Relaxed structures from a DFT study of Ti(CH3NCH2) adsorbed on Si-terminated C49-TiSi2(021) (axes a < c < b)

They can include metastable forms and reference structures, such as a clean host or a free molecule. Learned potentials proposed many of the starting structures, and made any amorphous part.

A slab (C2H5NSi60Ti31), relaxed in rev-vdW-DF2 with the first 50 atoms held:
99
Lattice="11.7086 0 0 -1.6479 11.592 0 0 0 27.5" pbc="T T F"
Si 1.822 2.099 6
Si 10.859 4.418 6
Si 8.188 6.736 6
Si 5.517 9.055 6
Si 2.845 11.373 6
Si 8.806 2.053 6.371
Si 6.135 4.371 6.371
Si 3.464 6.689 6.371
Si 0.793 9.008 6.371
Si 9.83 11.326 6.371
Ti 7.108 0.096 7.026
Ti 4.437 2.414 7.026
Ti 1.766 4.732 7.026
Ti -0.906 7.051 7.026
Ti 8.132 9.369 7.026
Ti 11.299 2.226 7.299
Ti 8.627 4.544 7.299
Ti 5.956 6.863 7.299
Ti 3.285 9.181 7.299
Ti 0.614 11.499 7.299
Si 9.6 0.269 7.954
Si 6.929 2.587 7.954
Si 4.258 4.906 7.954
Si 1.586 7.224 7.954
Si -1.085 9.543 7.954
Si 4.876 0.222 8.325
Si 2.205 2.541 8.325
Si -0.466 4.859 8.325
Si 8.571 7.177 8.325
Si 5.9 9.496 8.325
Si 0.732 0.844 9.162
Si 9.77 3.162 9.162
Si 7.098 5.481 9.162
Si 4.427 7.799 9.162
Si 1.756 10.117 9.162
Si 7.717 0.797 9.533
Si 5.045 3.115 9.533
Si 2.374 5.434 9.533
Si -0.297 7.752 9.533
Si 8.74 10.07 9.533
Ti 3.347 1.158 10.188
Ti 0.676 3.477 10.188
Ti 9.713 5.795 10.188
Ti 7.042 8.114 10.188
Ti 4.371 10.432 10.188
Ti 10.209 0.97 10.46
Ti 7.538 3.289 10.46
Ti 4.866 5.607 10.46
Ti 2.195 7.926 10.46
Ti -0.476 10.244 10.46
Si 5.836 1.347 11.126
Si 3.17 3.657 11.133
Si 0.508 5.967 11.129
Si 9.545 8.281 11.109
Si 6.851 10.606 11.124
Si 1.148 1.327 11.532
Si 10.195 3.637 11.519
Si 7.503 5.944 11.507
Si 4.82 8.248 11.493
Si 2.156 10.602 11.508
Si 8.713 1.964 12.313
Si 6.04 4.262 12.333
Si 3.376 6.577 12.34
Si 0.705 8.895 12.309
Si 9.745 11.226 12.339
Si 7.677 8.795 12.702
Si 3.914 1.833 12.795
Si 1.256 4.137 12.807
Si 10.32 6.452 12.786
Si 4.925 11.148 12.798
Ti 8.592 4.495 13.339
Ti 3.215 9.139 13.312
Ti 11.248 2.156 13.382
Ti 5.943 6.828 13.368
Ti 0.553 11.438 13.372
Ti 10.212 8.969 13.53
Ti 7.451 11.371 13.51
Ti 6.457 2.053 13.607
Ti 3.794 4.373 13.611
Ti 1.126 6.684 13.601
Si 5.601 9.344 14.329
Si 4.752 0.151 14.356
Si 2.132 2.457 14.372
Si -0.543 4.761 14.362
Si 8.508 6.958 14.376
Si 8.88 2.141 14.637
Si 0.884 9.094 14.634
Si 6.234 4.474 14.651
Si 3.566 6.819 14.658
Si 9.806 11.308 14.705
Ti 7.896 9.248 15.287
C 5.795 9.697 16.318
H 5.294 10.684 16.392
H 5.151 8.91 16.759
N 7.126 9.718 16.92
C 7.197 10.167 18.289
H 6.798 11.194 18.388
H 8.242 10.161 18.626
H 6.608 9.511 18.956

A slab (C2H5NSi60Ti31), relaxed in rev-vdW-DF2 with the first 50 atoms held:
99
Lattice="11.7086 0 0 -1.6479 11.592 0 0 0 27.5" pbc="T T F"
Si 1.822 2.099 6
Si 10.859 4.418 6
Si 8.188 6.736 6
Si 5.517 9.055 6
Si 2.845 11.373 6
Si 8.806 2.053 6.371
Si 6.135 4.371 6.371
Si 3.464 6.689 6.371
Si 0.793 9.008 6.371
Si 9.83 11.326 6.371
Ti 7.108 0.096 7.026
Ti 4.437 2.414 7.026
Ti 1.766 4.732 7.026
Ti -0.906 7.051 7.026
Ti 8.132 9.369 7.026
Ti 11.299 2.226 7.299
Ti 8.627 4.544 7.299
Ti 5.956 6.863 7.299
Ti 3.285 9.181 7.299
Ti 0.614 11.499 7.299
Si 9.6 0.269 7.954
Si 6.929 2.587 7.954
Si 4.258 4.906 7.954
Si 1.586 7.224 7.954
Si -1.085 9.543 7.954
Si 4.876 0.222 8.325
Si 2.205 2.541 8.325
Si -0.466 4.859 8.325
Si 8.571 7.177 8.325
Si 5.9 9.496 8.325
Si 0.732 0.844 9.162
Si 9.77 3.162 9.162
Si 7.098 5.481 9.162
Si 4.427 7.799 9.162
Si 1.756 10.117 9.162
Si 7.717 0.797 9.533
Si 5.045 3.115 9.533
Si 2.374 5.434 9.533
Si -0.297 7.752 9.533
Si 8.74 10.07 9.533
Ti 3.347 1.158 10.188
Ti 0.676 3.477 10.188
Ti 9.713 5.795 10.188
Ti 7.042 8.114 10.188
Ti 4.371 10.432 10.188
Ti 10.209 0.97 10.46
Ti 7.538 3.289 10.46
Ti 4.866 5.607 10.46
Ti 2.195 7.926 10.46
Ti -0.476 10.244 10.46
Si 5.85 1.334 11.132
Si 3.173 3.647 11.124
Si 0.493 5.974 11.124
Si 9.535 8.298 11.132
Si 6.866 10.609 11.139
Si 1.139 1.312 11.512
Si 10.176 3.631 11.512
Si 7.505 5.962 11.515
Si 4.837 8.271 11.526
Si 2.175 10.588 11.515
Si 8.716 1.944 12.334
Si 6.045 4.264 12.319
Si 3.366 6.577 12.321
Si 0.699 8.903 12.319
Si 9.736 11.221 12.334
Si 1.267 4.158 12.749
Si 3.948 1.817 12.796
Si 10.28 6.483 12.796
Si 7.615 8.78 12.81
Si 4.95 11.093 12.81
Ti 8.573 4.502 13.34
Ti 0.579 11.439 13.34
Ti 11.264 2.186 13.362
Ti 5.899 6.805 13.354
Ti 3.235 9.116 13.354
Ti 3.813 4.364 13.53
Ti 1.113 6.708 13.53
Ti 6.46 2.053 13.61
Ti 10.161 9.003 13.61
Ti 7.484 11.321 13.619
Si 4.793 0.119 14.358
Si 2.138 2.312 14.375
Si 11.026 4.76 14.374
Si 8.481 7.08 14.358
Si 5.811 9.394 14.37
Si 6.192 4.472 14.645
Si 0.885 9.078 14.645
Si 8.892 2.155 14.651
Si 9.919 11.426 14.651
Si 3.485 6.712 14.778
Ti 1.658 4.609 15.36
C 3.365 6.574 16.708
N 2.416 5.484 16.887
H 4.354 6.339 17.153
H 2.997 7.52 17.154
H 1.387 4.313 18.311
C 2.114 5.143 18.266
H 3.026 4.827 18.806
H 1.68 6.006 18.803

A slab (C2H5NSi60Ti31), relaxed in rev-vdW-DF2 with the first 50 atoms held:
99
Lattice="11.7086 0 0 -1.6479 11.592 0 0 0 27.5" pbc="T T F"
Si 1.822 2.099 6
Si 10.859 4.418 6
Si 8.188 6.736 6
Si 5.517 9.055 6
Si 2.845 11.373 6
Si 8.806 2.053 6.371
Si 6.135 4.371 6.371
Si 3.464 6.689 6.371
Si 0.793 9.008 6.371
Si 9.83 11.326 6.371
Ti 7.108 0.096 7.026
Ti 4.437 2.414 7.026
Ti 1.766 4.732 7.026
Ti -0.906 7.051 7.026
Ti 8.132 9.369 7.026
Ti 11.299 2.226 7.299
Ti 8.627 4.544 7.299
Ti 5.956 6.863 7.299
Ti 3.285 9.181 7.299
Ti 0.614 11.499 7.299
Si 9.6 0.269 7.954
Si 6.929 2.587 7.954
Si 4.258 4.906 7.954
Si 1.586 7.224 7.954
Si -1.085 9.543 7.954
Si 4.876 0.222 8.325
Si 2.205 2.541 8.325
Si -0.466 4.859 8.325
Si 8.571 7.177 8.325
Si 5.9 9.496 8.325
Si 0.732 0.844 9.162
Si 9.77 3.162 9.162
Si 7.098 5.481 9.162
Si 4.427 7.799 9.162
Si 1.756 10.117 9.162
Si 7.717 0.797 9.533
Si 5.045 3.115 9.533
Si 2.374 5.434 9.533
Si -0.297 7.752 9.533
Si 8.74 10.07 9.533
Ti 3.347 1.158 10.188
Ti 0.676 3.477 10.188
Ti 9.713 5.795 10.188
Ti 7.042 8.114 10.188
Ti 4.371 10.432 10.188
Ti 10.209 0.97 10.46
Ti 7.538 3.289 10.46
Ti 4.866 5.607 10.46
Ti 2.195 7.926 10.46
Ti -0.476 10.244 10.46
Si 5.843 1.336 11.134
Si 3.18 3.648 11.128
Si 0.501 5.963 11.116
Si 9.528 8.292 11.115
Si 6.859 10.618 11.127
Si 1.152 1.314 11.516
Si 10.175 3.631 11.512
Si 7.505 5.947 11.512
Si 4.834 8.28 11.516
Si 2.172 10.598 11.533
Si 8.711 1.951 12.332
Si 6.047 4.262 12.332
Si 3.379 6.581 12.321
Si 0.707 8.909 12.343
Si 9.734 11.227 12.319
Si 10.31 6.486 12.705
Si 3.926 1.817 12.805
Si 1.283 4.131 12.777
Si 7.604 8.808 12.779
Si 4.94 11.099 12.804
Ti 11.264 2.168 13.338
Ti 5.907 6.819 13.34
Ti 8.599 4.511 13.374
Ti 3.223 9.118 13.375
Ti 0.558 11.43 13.377
Ti 1.159 6.649 13.528
Ti 10.115 9.039 13.529
Ti 6.463 2.049 13.61
Ti 3.794 4.363 13.599
Ti 7.48 11.327 13.599
Si 4.8 0.135 14.371
Si 2.129 2.441 14.362
Si -0.529 4.602 14.387
Si 8.331 7.084 14.385
Si 5.808 9.409 14.36
Si 8.904 2.154 14.649
Si 6.222 4.478 14.649
Si 3.548 6.773 14.646
Si 9.9 11.416 14.645
Si 0.773 8.985 14.711
Ti 10.661 6.873 15.244
N -0.641 6.983 17.34
H 1.448 7.091 17.488
H 0.779 5.453 17.553
H 9.237 7.84 17.722
C 0.622 6.487 17.89
C 10.176 7.457 18.135
H 0.625 6.531 18.99
H 10.334 7.492 19.222

A slab (C2H5NSi60Ti31), relaxed in rev-vdW-DF2 with the first 50 atoms held:
99
Lattice="11.7086 0 0 -1.6479 11.592 0 0 0 27.5" pbc="T T F"
Si 1.822 2.099 6
Si 10.859 4.418 6
Si 8.188 6.736 6
Si 5.517 9.055 6
Si 2.845 11.373 6
Si 8.806 2.053 6.371
Si 6.135 4.371 6.371
Si 3.464 6.689 6.371
Si 0.793 9.008 6.371
Si 9.83 11.326 6.371
Ti 7.108 0.096 7.026
Ti 4.437 2.414 7.026
Ti 1.766 4.732 7.026
Ti -0.906 7.051 7.026
Ti 8.132 9.369 7.026
Ti 11.299 2.226 7.299
Ti 8.627 4.544 7.299
Ti 5.956 6.863 7.299
Ti 3.285 9.181 7.299
Ti 0.614 11.499 7.299
Si 9.6 0.269 7.954
Si 6.929 2.587 7.954
Si 4.258 4.906 7.954
Si 1.586 7.224 7.954
Si -1.085 9.543 7.954
Si 4.876 0.222 8.325
Si 2.205 2.541 8.325
Si -0.466 4.859 8.325
Si 8.571 7.177 8.325
Si 5.9 9.496 8.325
Si 0.732 0.844 9.162
Si 9.77 3.162 9.162
Si 7.098 5.481 9.162
Si 4.427 7.799 9.162
Si 1.756 10.117 9.162
Si 7.717 0.797 9.533
Si 5.045 3.115 9.533
Si 2.374 5.434 9.533
Si -0.297 7.752 9.533
Si 8.74 10.07 9.533
Ti 3.347 1.158 10.188
Ti 0.676 3.477 10.188
Ti 9.713 5.795 10.188
Ti 7.042 8.114 10.188
Ti 4.371 10.432 10.188
Ti 10.209 0.97 10.46
Ti 7.538 3.289 10.46
Ti 4.866 5.607 10.46
Ti 2.195 7.926 10.46
Ti -0.476 10.244 10.46
Si 5.841 1.333 11.133
Si 3.168 3.658 11.133
Si 0.508 5.964 11.129
Si 9.538 8.283 11.12
Si 6.857 10.626 11.16
Si 1.136 1.319 11.521
Si 10.188 3.613 11.509
Si 7.502 5.939 11.501
Si 4.812 8.235 11.492
Si 2.145 10.601 11.487
Si 8.708 1.919 12.329
Si 6.036 4.248 12.327
Si 3.369 6.566 12.345
Si 0.676 8.887 12.305
Si 9.721 11.209 12.323
Si 7.662 8.807 12.683
Si 3.915 1.84 12.786
Si 1.256 4.133 12.805
Si 10.328 6.44 12.771
Si 4.926 11.109 12.814
Ti 8.599 4.475 13.307
Ti 3.154 9.14 13.274
Ti 0.571 11.434 13.325
Ti 11.245 2.141 13.384
Ti 5.963 6.806 13.378
Ti 10.17 8.972 13.548
Ti 6.452 2.044 13.609
Ti 3.794 4.375 13.615
Ti 1.121 6.684 13.604
Ti 7.467 11.348 13.684
Si 4.719 0.15 14.336
Si 2.135 2.455 14.37
Si -0.55 4.752 14.362
Si 8.52 6.879 14.369
Si 5.415 9.176 14.354
Si 8.871 2.218 14.638
Si 6.24 4.459 14.643
Si 0.859 9.095 14.628
Si 3.574 6.854 14.664
Si 9.964 11.339 14.659
Ti 7.773 9.117 15.173
H 5.049 10.935 15.895
C 5.864 10.189 16.041
N 7.173 10.82 15.959
H 10.21 0.383 17.041
H 5.673 9.657 16.998
C 9.179 0.013 17.136
H 8.505 0.882 17.249
H 7.455 10.992 18.053

A slab (C2H5NSi60Ti31), relaxed in rev-vdW-DF2 with the first 50 atoms held:
99
Lattice="11.7086 0 0 -1.6479 11.592 0 0 0 27.5" pbc="T T F"
Si 1.822 2.099 6
Si 10.859 4.418 6
Si 8.188 6.736 6
Si 5.517 9.055 6
Si 2.845 11.373 6
Si 8.806 2.053 6.371
Si 6.135 4.371 6.371
Si 3.464 6.689 6.371
Si 0.793 9.008 6.371
Si 9.83 11.326 6.371
Ti 7.108 0.096 7.026
Ti 4.437 2.414 7.026
Ti 1.766 4.732 7.026
Ti -0.906 7.051 7.026
Ti 8.132 9.369 7.026
Ti 11.299 2.226 7.299
Ti 8.627 4.544 7.299
Ti 5.956 6.863 7.299
Ti 3.285 9.181 7.299
Ti 0.614 11.499 7.299
Si 9.6 0.269 7.954
Si 6.929 2.587 7.954
Si 4.258 4.906 7.954
Si 1.586 7.224 7.954
Si -1.085 9.543 7.954
Si 4.876 0.222 8.325
Si 2.205 2.541 8.325
Si -0.466 4.859 8.325
Si 8.571 7.177 8.325
Si 5.9 9.496 8.325
Si 0.732 0.844 9.162
Si 9.77 3.162 9.162
Si 7.098 5.481 9.162
Si 4.427 7.799 9.162
Si 1.756 10.117 9.162
Si 7.717 0.797 9.533
Si 5.045 3.115 9.533
Si 2.374 5.434 9.533
Si -0.297 7.752 9.533
Si 8.74 10.07 9.533
Ti 3.347 1.158 10.188
Ti 0.676 3.477 10.188
Ti 9.713 5.795 10.188
Ti 7.042 8.114 10.188
Ti 4.371 10.432 10.188
Ti 10.209 0.97 10.46
Ti 7.538 3.289 10.46
Ti 4.866 5.607 10.46
Ti 2.195 7.926 10.46
Ti -0.476 10.244 10.46
Si 3.164 3.654 11.112
Si 0.491 5.979 11.128
Si 9.538 8.288 11.133
Si 6.871 10.607 11.129
Si 5.856 1.328 11.16
Si 1.132 1.311 11.493
Si 10.165 3.644 11.508
Si 7.512 5.949 11.527
Si 4.851 8.258 11.495
Si 2.134 10.557 11.489
Si 8.703 1.946 12.333
Si 6.047 4.25 12.341
Si 3.361 6.577 12.305
Si 0.682 8.891 12.335
Si 9.732 11.213 12.323
Si 3.934 1.867 12.703
Si 1.238 4.175 12.77
Si 10.285 6.459 12.805
Si 7.628 8.773 12.794
Si 4.983 11.074 12.829
Ti 11.261 2.188 13.303
Ti 5.9 6.803 13.347
Ti 3.255 9.069 13.291
Ti 0.539 11.476 13.348
Ti 8.559 4.484 13.383
Ti 3.754 4.405 13.522
Ti 1.12 6.687 13.601
Ti 10.154 9.003 13.606
Ti 7.504 11.316 13.598
Ti 6.498 2.009 13.651
Si 2.983 11.386 14.285
Si 1.959 2.473 14.396
Si -0.552 4.758 14.36
Si 8.497 7.092 14.365
Si 5.849 9.359 14.365
Si 8.995 2.16 14.64
Si 3.546 6.778 14.632
Si 9.914 11.44 14.64
Si 6.109 4.428 14.705
Si 0.906 9.131 14.65
Ti 4.317 2.198 15.19
H 7.015 0.662 15.781
N 4.902 0.372 15.991
C 6.087 1.207 15.999
H 6.205 1.765 16.95
H 1.783 10.877 17.038
C 2.78 11.306 17.212
H 3.477 10.504 17.505
H 4.364 0.445 18.034
